Relaxed point defects in Mg2CdSe3 (Cc)

Each is one defect in a periodic cell, named by the atoms that it adds and removes. Nearby atoms may have rearranged, and its site needn't be the most stable one. Unless it was free, the lattice is the bulk crystal's, which may come from another functional.

Li in place of one Mg atom (Cd8LiMg15Se24, charge +1), relaxed in r2SCAN+rVV10:
48
Lattice="6.1136 -6.3454 -6.9047 6.1136 6.3454 -6.9047 8.5395 -6.3454 6.9172" pbc="T T T"
Mg 11.049 -0.942 -10.459
Mg 14.684 -3.142 -10.368
Se 9.964 -3.031 -9.569
Se 13.427 -1.104 -9.493
Se 9.838 1.063 -9.466
Mg 9.735 -3.113 -7.068
Se 8.181 -5.256 -6.935
Mg 13.414 -5.297 -6.933
Mg 9.724 1.046 -6.927
Cd 13.342 -1.158 -6.81
Se 15.809 -5.227 -6.081
Se 12.163 1.113 -6.059
Se 12.067 -3.32 -6.002
Se 8.607 -1.081 -6.021
Se 8.513 3.118 -6.017
Mg 12.282 -7.402 -3.452
Mg 4.952 -3.285 -3.549
Mg 12.291 -3.167 -3.458
Mg 8.574 -1.09 -3.468
Cd 5.012 1.093 -3.501
Cd 11.678 1.082 -3.509
Mg 16.099 -9.451 -3.409
Cd 15.879 -5.261 -3.439
Cd 8.633 -5.274 -2.837
Se 3.865 -1.162 -2.743
Se 14.69 -7.483 -2.635
Se 14.675 -3.068 -2.565
Se 7.493 1.056 -2.577
Se 10.951 -9.361 -2.489
Se 11.172 -5.283 -2.493
Se 7.311 -3.102 -2.517
Se 10.969 -1.186 -2.54
Cd 3.631 -1.142 -0.146
Cd 14.627 -7.466 0.022
Mg 14.64 -3.128 0.001
Li 14.175 -11.648 0.101
Mg 10.941 -9.458 0.106
Mg 11.02 -5.3 0.097
Mg 7.261 -3.093 0.076
Cd 10.935 -1.121 0.159
Se 13.45 -5.234 0.789
Se 13.327 -9.554 0.873
Se 13.432 -1.095 0.869
Se 6.061 -0.998 0.905
Se 9.73 -7.349 0.962
Se 9.653 -3.309 0.963
Mg 9.974 -7.465 3.511
Se 9.306 -5.272 4.828

Li in place of one Mg atom (Cd16LiMg31Se48, charge -1), relaxed in r2SCAN+rVV10:
96
Lattice="-14.6531 0 -0.0125 -7.3265 12.6908 -0.0062 4.9006 0 -13.8157" pbc="T T T"
Mg -2.421 1.049 -13.812
Mg -9.774 1.088 -13.811
Mg -6.087 3.191 -13.813
Mg 1.296 3.185 -13.803
Cd -9.773 5.206 -13.793
Cd -2.404 5.264 -13.808
Mg -13.403 7.385 -13.819
Mg -6.096 7.389 -13.818
Mg -9.741 9.524 -13.819
Mg -2.411 9.543 -13.816
Cd -13.411 11.622 -13.814
Cd -6.071 11.625 -13.805
Se -7.333 1.113 -13.001
Se -0.005 1.12 -12.999
Se -10.981 7.453 -13.011
Se -3.664 7.461 -13.015
Se -11.007 3.09 -12.905
Se -3.677 3.101 -12.931
Se -7.249 5.293 -12.929
Se 0.085 5.284 -12.922
Se -14.659 9.442 -12.941
Se -7.333 9.452 -12.935
Se -10.906 11.631 -12.934
Se -3.573 11.634 -12.925
Li -10.942 3.147 -10.381
Mg -3.631 3.15 -10.362
Mg -7.335 5.266 -10.355
Cd -3.634 7.428 -10.36
Mg -14.623 9.507 -10.372
Mg -7.306 9.498 -10.365
Mg -10.978 11.64 -10.37
Mg -3.67 11.683 -10.35
Cd -7.335 1.144 -10.332
Cd 0.097 1.083 -10.333
Mg 0.051 5.291 -10.345
Cd -11.001 7.367 -10.346
Se -12.201 5.183 -9.587
Se -4.886 5.235 -9.564
Se -15.875 11.583 -9.578
Se -8.552 11.584 -9.569
Se -4.807 1.053 -9.476
Se 2.553 1.085 -9.472
Se -1.233 3.238 -9.479
Se -8.589 3.261 -9.48
Se -8.475 7.405 -9.484
Se -1.139 7.404 -9.473
Se -12.219 9.587 -9.487
Se -4.896 9.59 -9.485
Mg -12.207 1.057 -6.967
Mg -8.526 3.202 -6.96
Cd -12.198 5.267 -6.984
Mg -4.878 1.057 -6.919
Mg -1.188 3.191 -6.92
Cd -4.867 5.262 -6.918
Mg -15.864 7.4 -6.926
Mg -8.551 7.386 -6.928
Mg -12.193 9.539 -6.927
Mg -4.867 9.543 -6.923
Cd -15.862 11.627 -6.936
Cd -8.522 11.615 -6.925
Se -9.781 1.124 -6.107
Se -2.451 1.116 -6.098
Se -13.44 7.463 -6.108
Se -6.118 7.462 -6.108
Se -13.446 3.107 -6.028
Se -6.126 3.106 -6.018
Se -9.707 5.29 -6.022
Se -2.369 5.291 -6.02
Se -17.115 9.454 -6.036
Se -9.786 9.451 -6.031
Se -13.362 11.64 -6.027
Se -6.03 11.639 -6.019
Cd -9.755 1.082 -3.468
Mg -13.417 3.157 -3.473
Mg -6.086 3.155 -3.46
Mg -9.773 5.294 -3.471
Mg -2.432 5.29 -3.456
Cd -13.418 7.42 -3.463
Cd -6.089 7.422 -3.459
Mg -17.077 9.499 -3.471
Mg -9.751 9.502 -3.467
Mg -13.428 11.642 -3.466
Mg -6.101 11.644 -3.463
Cd -2.42 1.086 -3.446
Se -18.329 11.574 -2.654
Se -7.258 1.057 -2.561
Se 0.076 1.054 -2.558
Se -11.014 3.242 -2.566
Se -3.689 3.244 -2.566
Se -14.664 5.234 -2.648
Se -7.346 5.231 -2.648
Se -10.918 7.405 -2.566
Se -3.592 7.399 -2.562
Se -14.674 9.59 -2.573
Se -7.346 9.588 -2.57
Se -11.002 11.578 -2.649

One interstitial H atom (Cd16HMg32Se48, charge +1), relaxed in r2SCAN+rVV10:
97
Lattice="-14.6531 0 -0.0125 -7.3265 12.6908 -0.0062 4.9006 0 -13.8157" pbc="T T T"
Se -7.312 1.078 -13.206
Se 0.005 1.109 -13.005
Se -3.669 7.444 -13.008
Se -10.999 7.471 -13.018
Se -11.016 3.125 -12.934
Se -3.644 3.101 -12.923
Se -7.267 5.311 -12.92
Se 0.077 5.273 -12.915
Se -14.693 9.393 -12.926
Se -7.333 9.441 -12.925
Se -10.856 11.629 -12.916
Se -3.606 11.606 -12.925
Cd 0.016 1.077 -10.361
Mg -11.003 3.148 -10.378
Mg -3.615 3.189 -10.367
Mg -7.292 5.328 -10.365
Mg 0.012 5.292 -10.357
Cd -10.96 7.413 -10.375
Cd -3.637 7.424 -10.364
Mg -14.601 9.46 -10.368
Mg -7.299 9.495 -10.365
Mg -10.959 11.603 -10.359
Mg -3.698 11.641 -10.372
Cd -7.308 1.066 -9.8
Se -12.217 5.23 -9.559
Se -15.907 11.528 -9.576
Se -8.543 11.571 -9.552
Se -4.755 1.056 -9.47
Se 2.509 1.054 -9.461
Se -1.227 3.241 -9.468
Se -8.586 3.283 -9.482
Se -4.884 5.233 -9.545
Se -8.474 7.404 -9.471
Se -1.148 7.393 -9.468
Se -12.216 9.575 -9.476
Se -4.899 9.581 -9.476
Mg -12.202 1.048 -6.91
Mg -4.835 1.051 -6.878
Mg -8.535 3.223 -6.886
Mg -1.184 3.197 -6.908
Cd -12.199 5.277 -6.912
Cd -4.86 5.268 -6.892
Mg -15.865 7.379 -6.921
Mg -8.539 7.403 -6.911
Mg -12.183 9.536 -6.91
Mg -4.868 9.529 -6.916
Cd -15.866 11.58 -6.888
Cd -8.512 11.599 -6.905
Se -9.765 1.117 -6.12
Se -2.421 1.115 -6.094
Se -13.445 7.471 -6.105
Se -6.116 7.458 -6.098
Se -13.438 3.104 -6.03
Se -6.122 3.094 -6.036
Se -9.704 5.307 -6.015
Se -2.368 5.282 -6.011
Se -17.121 9.424 -6.033
Se -9.785 9.449 -6.022
Se -13.357 11.641 -6.037
Se -6.02 11.631 -6.016
Cd -9.728 1.081 -3.476
Cd -2.442 1.078 -3.455
Mg -13.419 3.165 -3.475
Mg -6.083 3.152 -3.47
Mg -9.768 5.305 -3.46
Mg -2.444 5.295 -3.455
Cd -13.416 7.43 -3.46
Cd -6.089 7.412 -3.453
Mg -17.076 9.486 -3.475
Mg -9.752 9.493 -3.463
Mg -13.426 11.634 -3.473
Mg -6.116 11.624 -3.463
Se -14.669 5.234 -2.662
Se -7.343 5.218 -2.656
Se -18.327 11.578 -2.673
Se -11.003 11.57 -2.658
Se -7.245 1.053 -2.573
Se 0.066 1.056 -2.565
Se -11.008 3.236 -2.575
Se -3.687 3.242 -2.572
Se -10.925 7.402 -2.564
Se -3.597 7.399 -2.561
Se -14.678 9.591 -2.581
Se -7.351 9.576 -2.572
H -12.215 1.109 -0.872
Mg -14.808 1.042 -0.033
Mg -7.309 1.054 -0.02
Mg -3.666 3.188 -0.014
Mg -10.898 3.32 -0.02
Cd -14.657 5.286 -0.025
Cd -7.301 5.271 -0.015
Mg -18.319 7.358 -0.02
Mg -10.991 7.404 -0.011
Mg -14.615 9.519 -0.025
Mg -7.335 9.516 -0.02
Cd -18.184 11.392 -0.047
Cd -11.002 11.6 -0.016

One interstitial H atom (Cd16HMg32Se48, charge -1), relaxed in r2SCAN+rVV10:
97
Lattice="-14.6531 0 -0.0125 -7.3265 12.6908 -0.0062 4.9006 0 -13.8157" pbc="T T T"
Mg -2.413 1.075 -13.81
Mg 1.374 3.158 -13.803
Cd -9.716 5.152 -13.795
Cd -2.389 5.38 -13.792
Mg -13.381 7.373 -13.827
Mg -5.972 7.431 -13.809
Mg -9.721 9.513 -13.815
Cd -13.385 11.611 -13.825
Cd -6.135 11.611 -13.8
Se -3.523 7.659 -13.098
Se -7.235 1.147 -12.995
Se 0.006 1.145 -12.993
Se -10.86 2.909 -13.005
Se -10.945 7.401 -13.042
Se -3.626 3.164 -12.949
Se -7.189 5.33 -12.948
Se 0.138 5.253 -12.942
Se -14.578 9.422 -12.918
Se -7.328 9.419 -12.913
Se -10.845 11.635 -12.92
Se -3.716 11.632 -12.797
Mg -10.916 3.102 -10.457
Cd -3.595 7.478 -10.476
Cd -7.272 1.081 -10.369
Mg -3.603 3.165 -10.388
Mg -7.273 5.3 -10.392
Mg 0.051 5.29 -10.387
Cd -10.934 7.416 -10.397
Mg -14.597 9.495 -10.378
Mg -7.261 9.506 -10.35
Mg -10.915 11.64 -10.364
Cd 0.066 1.063 -10.348
Mg -3.666 11.638 -10.28
Se -12.163 5.199 -9.62
Se -4.834 5.267 -9.612
Se -15.856 11.577 -9.568
Se -4.767 1.06 -9.488
Se -1.202 3.243 -9.483
Se -8.529 3.253 -9.496
Se -8.443 7.396 -9.484
Se -1.114 7.39 -9.487
Se -12.186 9.585 -9.501
Se -8.5 11.574 -9.501
Se 2.54 1.072 -9.399
Se -4.878 9.566 -9.409
Cd -12.147 5.266 -6.973
Cd -4.82 5.266 -6.966
Mg -4.846 1.044 -6.932
Mg -8.494 3.2 -6.936
Mg -1.171 3.181 -6.919
Mg -15.838 7.383 -6.943
Mg -8.512 7.402 -6.923
Mg -12.163 9.541 -6.943
Cd -15.834 11.61 -6.913
Mg -12.203 1.004 -6.844
Mg -4.859 9.578 -6.838
Cd -8.372 11.609 -6.827
Se -9.743 1.126 -6.113
Se -2.425 1.096 -6.135
Se -13.414 3.128 -6.062
Se -6.079 7.436 -6.136
Se -13.405 7.452 -6.13
Se -9.768 9.46 -6.066
Se -6.085 3.11 -6.043
Se -9.665 5.294 -6.031
Se -2.339 5.28 -6.023
Se -17.074 9.433 -6.037
Se -13.332 11.635 -6.027
Se -5.964 11.632 -5.78
Cd -9.726 1.094 -3.464
Cd -2.473 1.097 -3.488
Mg -13.392 3.22 -3.506
Mg -6.074 3.153 -3.467
Mg -9.749 5.301 -3.467
Mg -2.423 5.288 -3.459
Cd -6.063 7.349 -3.492
Cd -13.405 7.422 -3.469
Mg -17.047 9.487 -3.475
Mg -9.797 9.477 -3.507
Mg -13.418 11.639 -3.462
Mg -6.132 11.636 -2.977
Se 0.012 1.198 -2.675
Se -7.417 9.438 -2.692
Se -18.233 11.576 -2.655
Se -7.229 1.058 -2.561
Se -10.999 3.249 -2.578
Se -3.69 3.258 -2.556
Se -7.337 5.197 -2.635
Se -14.661 5.255 -2.644
Se -10.923 7.386 -2.565
Se -3.578 7.395 -2.568
Se -14.65 9.582 -2.57
Se -10.995 11.574 -2.642
H -20.973 11.636 -0.94
Mg -14.451 0.648 -0.192
Mg -7.103 9.948 -0.195
Mg -10.936 3.223 -0.008

One interstitial H atom (Cd16HMg32Se48, atomic moments summing to 0.5 μB), relaxed in r2SCAN+rVV10:
97
Lattice="-14.6531 0 -0.0125 -7.3265 12.6908 -0.0062 4.9006 0 -13.8157" pbc="T T T"
Cd -9.727 5.241 -13.818
Cd -2.401 5.29 -13.81
Cd -6.107 11.61 -13.819
Se -7.31 1.115 -13.017
Se -0.008 1.117 -13.007
Se -10.974 3.071 -12.954
Se -10.981 7.436 -13.023
Se -3.638 7.491 -13.027
Se -3.664 3.125 -12.939
Se -7.223 5.299 -12.939
Se 0.103 5.281 -12.932
Se -14.642 9.446 -12.942
Se -7.342 9.443 -12.933
Se -10.889 11.635 -12.942
Se -3.621 11.635 -12.894
Cd -7.294 1.077 -10.366
Cd 0.028 1.077 -10.358
Mg -10.955 3.139 -10.39
Mg -3.633 3.161 -10.376
Mg -7.307 5.293 -10.382
Mg 0.019 5.291 -10.375
Cd -10.959 7.418 -10.375
Cd -3.628 7.439 -10.382
Mg -14.619 9.502 -10.379
Mg -7.299 9.502 -10.37
Mg -10.972 11.637 -10.383
Mg -3.657 11.636 -10.335
Se -12.207 5.223 -9.583
Se -4.88 5.246 -9.575
Se -15.875 11.578 -9.567
Se -8.549 11.579 -9.557
Se -4.794 1.057 -9.484
Se 2.521 1.056 -9.454
Se -8.554 3.24 -9.491
Se -1.232 3.242 -9.481
Se -8.461 7.397 -9.484
Se -1.131 7.399 -9.482
Se -12.216 9.582 -9.489
Se -4.903 9.582 -9.462
Mg -12.207 1.047 -6.909
Mg -4.877 1.052 -6.927
Mg -8.522 3.193 -6.929
Mg -1.198 3.191 -6.919
Cd -12.182 5.265 -6.933
Cd -4.856 5.265 -6.926
Mg -15.863 7.391 -6.936
Mg -8.539 7.394 -6.926
Mg -12.187 9.532 -6.928
Mg -4.863 9.539 -6.9
Cd -15.851 11.611 -6.915
Cd -8.51 11.61 -6.906
Se -9.774 1.117 -6.117
Se -2.453 1.111 -6.115
Se -6.114 7.45 -6.114
Se -13.438 7.452 -6.117
Se -13.449 3.112 -6.039
Se -6.12 3.108 -6.032
Se -9.689 5.289 -6.03
Se -2.363 5.289 -6.023
Se -17.106 9.443 -6.04
Se -9.786 9.449 -6.036
Se -13.35 11.635 -6.033
Se -6.025 11.634 -5.993
Cd -9.736 1.09 -3.469
Cd -2.459 1.081 -3.471
Mg -13.399 3.183 -3.482
Mg -6.086 3.158 -3.466
Mg -9.763 5.293 -3.472
Mg -2.435 5.29 -3.464
Cd -13.409 7.42 -3.466
Cd -6.065 7.387 -3.472
Mg -17.064 9.494 -3.479
Mg -9.773 9.498 -3.477
Mg -13.433 11.636 -3.474
Mg -6.098 11.64 -3.41
Se -14.667 5.238 -2.656
Se -18.305 11.58 -2.673
Se -11.009 11.578 -2.653
Se -7.243 1.057 -2.571
Se 0.053 1.09 -2.597
Se -11.006 3.239 -2.575
Se -3.688 3.244 -2.569
Se -7.343 5.227 -2.647
Se -10.914 7.396 -2.574
Se -3.58 7.4 -2.566
Se -7.357 9.546 -2.603
Se -14.667 9.58 -2.579
H -6.515 11.613 -1.127
Mg -14.625 0.989 -0.04
Mg -7.33 1.061 -0.01
Mg -10.967 3.197 -0.011
Mg -3.628 3.179 -0.004
Mg -18.306 7.39 -0.017
Mg -10.968 7.407 -0.012
Mg -14.642 9.524 -0.014
Mg -7.28 9.598 -0.026
Cd -18.298 11.612 -0.025

One interstitial F atom (Cd8FMg16Se24, charge +1), loosely relaxed in r2SCAN+rVV10:
49
Lattice="6.1136 -6.3454 -6.9047 6.1136 6.3454 -6.9047 8.5395 -6.3454 6.9172" pbc="T T T"
F 13.196 -1.798 -10.475
Mg 11.35 -1.151 -10.38
Se 9.887 0.985 -9.754
Se 9.837 -3.064 -9.496
Se 13.072 -0.119 -8.448
Mg 9.774 1.004 -7.229
Mg 13.462 -5.361 -6.965
Cd 6.161 -1.039 -6.96
Mg 6.161 -5.325 -6.931
Mg 9.732 -3.205 -6.946
Cd 13.771 -1.628 -6.444
Se 15.885 -5.219 -6.213
Se 8.599 3.01 -6.203
Se 8.683 -1.026 -6.126
Se 8.536 -5.289 -5.982
Se 12.099 -3.448 -5.924
Mg 8.417 3.195 -3.689
Cd 15.906 -5.267 -3.565
Mg 4.869 -3.169 -3.58
Mg 8.599 -0.861 -3.589
Mg 15.982 -9.457 -3.501
Mg 12.248 -7.404 -3.493
Cd 4.896 1.082 -3.469
Mg 12.23 -3.275 -3.378
Cd 8.579 -4.974 -3.343
Cd 12.26 1.084 -3.21
Se 10.864 -9.425 -2.711
Se 14.658 -7.434 -2.694
Se 7.266 -2.827 -2.686
Se 11 -1.128 -2.708
Se 14.646 -3.125 -2.622
Se 3.698 -1.105 -2.62
Se 7.397 1.154 -2.598
Se 11.033 -5.361 -2.517
Mg 7.422 -3.014 -0.156
Mg 11.091 -9.541 -0.116
Mg 14.701 -3.17 -0.061
Mg 11.027 -5.276 0.025
Cd 3.69 -1.094 0.012
Cd 11.057 -1.077 -0.014
Se 6.186 -5.242 0.398
Se 13.472 -9.582 0.772
Se 13.451 -5.221 0.802
Se 9.759 -3.226 0.84
Se 13.543 -1.082 0.841
Se 6.184 -1.069 0.874
Se 10.078 -7.458 0.998
Mg 9.828 -7.414 3.543
Se 8.677 -5.242 4.295

One interstitial F atom (Cd16FMg32Se48, charge -1), relaxed in r2SCAN+rVV10:
97
Lattice="-14.6531 0 -0.0125 -7.3265 12.6908 -0.0062 4.9006 0 -13.8157" pbc="T T T"
Cd -9.719 5.256 -13.82
Mg -6.078 7.395 -13.815
Mg -13.455 7.392 -13.367
Se -14.734 9.604 -13.064
Se 0.001 1.082 -12.996
Se -7.328 1.151 -12.999
Se 0.017 5.13 -13.043
Se -10.898 7.461 -13.002
Se -3.654 7.46 -12.996
Se -10.989 3.097 -12.94
Se -3.682 3.083 -12.918
Se -7.221 5.288 -12.921
Se -7.314 9.45 -12.925
Se -10.893 11.638 -12.934
Se -3.586 11.65 -12.92
F -13.655 7.398 -11.313
Mg 0.194 5.67 -10.528
Mg -14.447 9.116 -10.544
Mg -10.924 3.126 -10.368
Mg -7.295 5.266 -10.355
Mg -7.278 9.525 -10.356
Mg -10.945 11.656 -10.365
Cd -7.275 0.972 -10.34
Cd 0.055 1.185 -10.332
Mg -3.516 3.181 -10.349
Cd -10.912 7.42 -10.35
Cd -3.7 7.423 -10.336
Mg -3.538 11.608 -10.35
Se -15.744 11.389 -9.644
Se -8.508 11.632 -9.582
Se 2.578 1.019 -9.478
Se -4.751 1.087 -9.485
Se -8.515 3.183 -9.494
Se -1.097 3.422 -9.533
Se -12.121 5.198 -9.538
Se -4.879 5.194 -9.536
Se -12.14 9.607 -9.459
Se -8.389 7.4 -9.45
Se -4.889 9.62 -9.45
Se -1.292 7.401 -9.317
Mg -1.15 3.242 -6.982
Cd -15.811 11.555 -7.018
Mg -12.161 1.048 -6.935
Mg -4.837 1.054 -6.93
Mg -8.491 3.18 -6.933
Cd -12.159 5.266 -6.916
Cd -4.818 5.281 -6.891
Mg -8.469 7.396 -6.893
Mg -12.159 9.539 -6.921
Mg -4.821 9.532 -6.887
Cd -8.497 11.618 -6.937
Mg -15.881 7.397 -6.819
Se -9.721 1.078 -6.157
Se -2.398 1.144 -6.151
Se -13.415 7.46 -6.103
Se -13.415 3.095 -6.039
Se -6.091 3.102 -6.029
Se -9.654 5.286 -6.035
Se -6.053 7.462 -6.033
Se -9.749 9.449 -6.041
Se -13.329 11.645 -6.039
Se -6.007 11.642 -6.025
Se -2.347 5.271 -5.936
Se -17.094 9.469 -5.949
Cd -9.707 1.081 -3.512
Cd -2.383 1.075 -3.506
Mg -13.381 3.145 -3.48
Mg -6.06 3.164 -3.464
Mg -9.735 5.302 -3.48
Cd -13.394 7.422 -3.451
Mg -9.726 9.494 -3.484
Mg -6.075 11.635 -3.463
Mg -13.401 11.65 -3.482
Mg -2.437 5.337 -3.371
Cd -5.935 7.429 -3.361
Mg -17.073 9.462 -3.38
Se -14.63 5.217 -2.654
Se -7.316 5.249 -2.684
Se -18.295 11.605 -2.688
Se -10.969 11.581 -2.669
Se -7.228 1.063 -2.57
Se 0.097 1.051 -2.565
Se -10.971 3.237 -2.59
Se -3.65 3.214 -2.597
Se -10.894 7.401 -2.565
Se -14.633 9.599 -2.574
Se -7.332 9.577 -2.606
Se -3.525 7.403 -2.319
Mg -14.639 1.046 -0.013
Mg -7.315 1.054 -0.006
Mg -3.629 3.115 -0.042
Mg -10.965 3.195 -0.014
Cd -7.366 5.243 -0.038
Mg -14.612 9.544 -0.012
Mg -7.36 9.56 -0.047
Cd -10.968 11.609 -0.009
Cd -18.278 11.689 -0.044

One interstitial P atom (Cd8Mg16PSe24, charge -3), relaxed in r2SCAN+rVV10:
49
Lattice="6.1136 -6.3454 -6.9047 6.1136 6.3454 -6.9047 8.5395 -6.3454 6.9172" pbc="T T T"
Mg 10.937 -0.99 -10.396
Se 13.403 -1.22 -10.058
Se 9.705 -3.075 -9.514
Se 9.831 1.069 -9.352
Cd 14.211 -1.504 -7.449
Mg 13.645 -5.074 -7.08
Mg 9.879 -3.057 -6.944
Cd 6.218 -1.007 -6.871
Mg 6.179 -5.286 -6.802
Mg 10.199 1.287 -6.662
Se 12.762 0.516 -6.625
Se 8.288 3.161 -6.434
Se 12.305 -3.134 -6.165
Se 12.54 -7.057 -6.078
Se 8.639 -5.148 -6.092
Se 8.738 -0.92 -6.041
Se 15.938 -5.221 -5.892
Cd 12.348 0.867 -3.907
Mg 8.873 3.107 -3.871
Mg 12.153 -3.27 -3.609
Mg 11.901 -7.748 -3.517
Mg 8.549 -1.053 -3.477
Cd 8.472 -5.23 -3.391
Cd 4.921 1.096 -3.443
Mg 4.957 -3.179 -3.28
Cd 15.815 -5.377 -3.242
Se 10.989 -1.155 -2.698
Se 7.476 1.155 -2.748
Se 14.453 -7.565 -2.577
Se 11.022 -5.35 -2.594
Se 14.508 -3.132 -2.62
Se 3.763 -1.068 -2.46
Se 7.335 -3.044 -2.397
Se 10.292 -8.997 -1.744
Mg 14.426 -3.094 -0.074
Cd 10.845 -1.072 -0.05
Mg 10.908 -5.322 0.004
Cd 3.875 -1.117 0.247
Mg 7.035 -3.244 0.332
Mg 11.123 -9.416 0.522
Se 13.357 -5.221 0.813
Se 9.658 -3.24 0.906
Se 13.339 -0.979 0.852
Se 13.6 -9.545 1.08
Se 10.05 -7.278 1.369
P 5.089 -3.484 2.053
Mg 9.7 -3.228 3.467
Mg 9.821 -7.377 3.832
Se 8.523 -5.281 4.477

One interstitial P atom (Cd8Mg16PSe24, charge -1), relaxed in r2SCAN+rVV10:
49
Lattice="6.1136 -6.3454 -6.9047 6.1136 6.3454 -6.9047 8.5395 -6.3454 6.9172" pbc="T T T"
Mg 11.066 -1.002 -10.256
Se 9.809 -3.082 -9.473
Se 13.489 -1.115 -9.519
Se 9.782 1.071 -9.473
Mg 13.526 -5.38 -7.072
Mg 6.142 -5.226 -6.863
Mg 9.846 -3.114 -6.904
Mg 9.802 1.039 -6.891
Cd 13.403 -1.056 -6.836
Se 12.284 -3.365 -6.196
Se 8.469 -1.057 -6.237
Se 8.585 -5.212 -6.136
Se 8.529 3.116 -6.065
Se 15.838 -5.086 -6.005
P 11.096 -0.915 -3.779
Mg 12.203 -7.416 -3.603
Mg 12.183 -3.126 -3.588
Mg 8.618 -1.081 -3.646
Cd 8.573 -5.264 -3.479
Mg 4.807 -3.195 -3.517
Cd 4.9 1.091 -3.487
Cd 12.29 1.212 -3.509
Mg 8.568 3.151 -3.502
Cd 15.795 -5.152 -3.351
Mg 15.915 -9.514 -3.303
Se 7.219 -3.103 -2.775
Se 14.591 -7.418 -2.719
Se 11.102 -5.329 -2.696
Se 3.609 -1.087 -2.708
Se 7.429 1.004 -2.711
Se 10.953 -9.385 -2.59
Se 14.557 -2.977 -2.55
Se 10.464 -1.867 -1.762
Mg 7.487 -3.082 -0.222
Cd 14.513 -7.368 -0.089
Mg 10.962 -5.145 -0.121
Cd 3.674 -1.074 -0.06
Mg 10.951 -9.397 -0.037
Mg 14.65 -3.098 -0.001
Se 6.157 -5.088 0.637
Cd 11.053 -0.956 0.553
Se 6.197 -1.084 0.748
Se 13.336 -9.552 0.844
Se 13.362 -5.153 0.774
Se 9.832 -7.279 0.852
Se 13.615 -0.987 1.027
Se 9.697 -3.277 1.095
Mg 9.72 -7.31 3.406
Se 8.618 -5.243 4.428

One interstitial P atom (Cd8Mg16PSe24, charge +3), relaxed in r2SCAN+rVV10:
49
Lattice="6.1136 -6.3454 -6.9047 6.1136 6.3454 -6.9047 8.5395 -6.3454 6.9172" pbc="T T T"
Mg 14.784 -3.149 -10.346
Mg 11.039 -1.116 -10.302
Se 13.479 -1.138 -9.515
Se 9.962 1.029 -9.455
Se 9.821 -3.2 -9.406
Mg 18.734 -5.647 -7.432
P 7.079 -4.022 -7.353
Mg 13.642 -5.298 -6.897
Cd 13.492 -1.15 -6.878
Cd 6.274 -0.89 -6.941
Mg 9.771 0.999 -6.909
Mg 6.198 3.163 -6.885
Mg 9.97 -3.186 -6.847
Se 16.188 -5.308 -6.156
Se 12.224 1.071 -6.163
Se 8.469 -5.298 -6.108
Se 8.597 3.083 -5.993
Se 12.335 -3.308 -5.933
Se 8.712 -1.13 -5.934
Cd 12.021 1.184 -3.641
Mg 12.304 -7.291 -3.457
Cd 16.048 -5.236 -3.462
Mg 5.099 -3.293 -3.421
Mg 12.347 -3.147 -3.385
Mg 8.744 -0.988 -3.371
Cd 5.074 1.073 -3.411
Mg 15.959 -9.507 -3.347
Cd 8.553 -5.263 -3.239
Se 14.727 -7.404 -2.655
Se 3.827 -1.171 -2.743
Se 11.09 -9.361 -2.494
Se 11.09 -5.232 -2.545
Se 14.74 -3.144 -2.517
Se 7.446 -3.021 -2.529
Se 7.556 1.093 -2.531
Se 11.201 -1.017 -2.396
Cd 3.794 -1.261 -0.135
Mg 10.914 -9.331 0.037
Mg 11.051 -5.356 0.006
Mg 7.275 -3.114 0.016
Cd 10.958 -1.566 0.335
Se 13.634 -9.808 0.781
Se 13.445 -5.227 0.865
Se 6.203 -0.975 0.898
Se 13.491 -1.144 0.959
Se 9.831 -7.342 1.051
Se 9.574 -3.537 1.06
Mg 9.912 -7.471 3.606
Se 8.61 -5.313 4.688

One interstitial P atom (Cd8Mg16PSe24, charge -2, atomic moments summing to 0.6 μB), loosely relaxed in r2SCAN+rVV10:
49
Lattice="6.1136 -6.3454 -6.9047 6.1136 6.3454 -6.9047 8.5395 -6.3454 6.9172" pbc="T T T"
Mg 11.042 -1.13 -10.369
Se 13.457 -1.084 -9.604
Se 9.851 0.972 -9.48
Se 9.767 -3.132 -9.395
Cd 13.333 -1.192 -6.986
Mg 13.426 -5.394 -6.886
Mg 16.983 -3.092 -6.886
Mg 9.691 0.983 -6.931
Mg 9.733 -3.31 -6.823
Cd 6.207 -1.166 -6.734
Se 7.964 -5.019 -6.337
Se 12.118 1.03 -6.153
Se 8.374 2.993 -6.167
Se 15.885 -5.207 -6.047
Se 12.164 -3.317 -5.967
Se 8.694 -1.124 -5.896
P 10.598 -6.59 -5.148
Mg 9.249 -8.533 -4.058
Cd 8.785 -5.291 -3.671
Cd 12.078 1.043 -3.521
Mg 12.262 -7.294 -3.353
Cd 15.876 -5.314 -3.418
Mg 4.926 -3.266 -3.401
Mg 12.182 -3.253 -3.389
Mg 15.861 -9.567 -3.29
Mg 8.482 -0.995 -3.326
Cd 5.077 1.086 -3.23
Se 3.634 -1.133 -2.751
Se 7.364 -3.2 -2.614
Se 14.607 -3.139 -2.55
Se 10.938 -1.156 -2.579
Se 11.066 -9.446 -2.501
Se 7.54 1.189 -2.49
Se 14.698 -7.465 -2.44
Se 11.189 -5.209 -2.157
Cd 3.199 -0.961 -0.201
Mg 14.166 -11.623 -0.103
Mg 7.489 -3.414 -0.072
Mg 14.514 -3.246 0.007
Cd 10.815 -1.166 0.079
Mg 11.101 -5.394 0.304
Se 9.674 -7.412 0.941
Se 13.348 -1.14 0.894
Se 13.212 -9.527 0.969
Se 13.502 -5.333 1.035
Se 9.807 -3.385 1.069
Se 6.925 -1.289 1.063
Mg 9.708 -7.428 3.48
Se 8.453 -5.344 4.281
